Relaxed structures from a DFT study of gaseous CoF2(NH2); name: amidodifluorocobalt

They can include metastable forms and fragments. An ion may have rearranged or come apart. Learned potentials proposed many of the starting structures.

The neutral form of CoF2(NH2) (1 Co, 2 F, 2 H and 1 N atoms, quintet), relaxed in ωB97X-D3(BJ):
6
pbc="F F F"
Co 0.701 -0.142 -0.449
F 0.864 -1.742 -1.124
F 1.804 1.202 -0.581
N -0.805 0.163 0.514
H -1.027 1.038 0.972
H -1.538 -0.519 0.667

The cation of CoF2(NH2) (1 Co, 2 F, 2 H and 1 N atoms, charge +1, sextet), relaxed in ωB97X-D3(BJ):
6
pbc="F F F"
Co 0.891 -0.013 -0.53
F 1.015 -1.551 -1.206
F 1.575 1.513 -0.326
N -0.83 0.012 0.49
H -1.173 0.818 1.02
H -1.477 -0.78 0.551
